Relaxed crystal structures

ZnSO4·H2O (C2/c), relaxed in PBE:
{"group": "C2/c", "cell": {"a": 6.833, "b": 7.914, "c": 7.642, "beta": 115.17}, "sites": [["Zn", "4c", 0.25, 0.25, 0], ["H", "8f", 0.0914, 0.0453, 0.7083], ["S", "4e", 0, 0.415, 0.25], ["O", "4e", 0, 0.8809, 0.25], ["O", "8f", 0.0183, 0.3079, 0.0983], ["O", "8f", 0.1983, 0.4744, 0.8376]]}

CaS2O7 (P21), relaxed in PBE:
{"group": "P2_1", "cell": {"a": 5.38, "b": 9.164, "c": 7.48, "beta": 106.72}, "sites": [["Ca", "2a", 0.1924, 0.25, 0.2234], ["S", "2a", 0.5941, 0.059, 0.9868], ["S", "2a", 0.2598, 0.9859, 0.6135], ["O", "2a", 0.4019, 0.0721, 0.0896], ["O", "2a", 0.7938, 0.1717, 0.0309], ["O", "2a", 0.6924, 0.9107, 0.9842], ["O", "2a", 0.1716, 0.0818, 0.4522], ["O", "2a", 1.0521, 0.9372, 0.6892], ["O", "2a", 0.4332, 0.8692, 0.5903], ["O", "2a", 0.4403, 0.1027, 0.7668]]}

Si2O3(SO4) (C2), relaxed in PBE:
{"group": "C2", "cell": {"a": 9.112, "b": 5.229, "c": 6.785, "beta": 108.24}, "sites": [["Si", "4c", 0.8512, 0, 0.0767], ["S", "2b", 0, 0.1749, 0.5], ["O", "2a", 0, 0.9558, 0], ["O", "4c", 0.7754, 0.2782, 0.0098], ["O", "4c", 0.9035, -0.0261, 0.3348], ["O", "4c", 0.1021, 0.3113, 0.4131]]}

SiO(SO4) (C2/c), relaxed in PBE:
{"group": "C2/c", "cell": {"a": 6.5, "b": 7.821, "c": 7.004, "beta": 124.36}, "sites": [["Si", "4c", 0.25, 0.25, 0], ["S", "4e", 0, 0.4174, 0.25], ["O", "4e", 0, 0.8109, 0.25], ["O", "8f", 0.0344, 0.3056, 0.0991], ["O", "8f", 0.2269, 0.4738, 0.896]]}
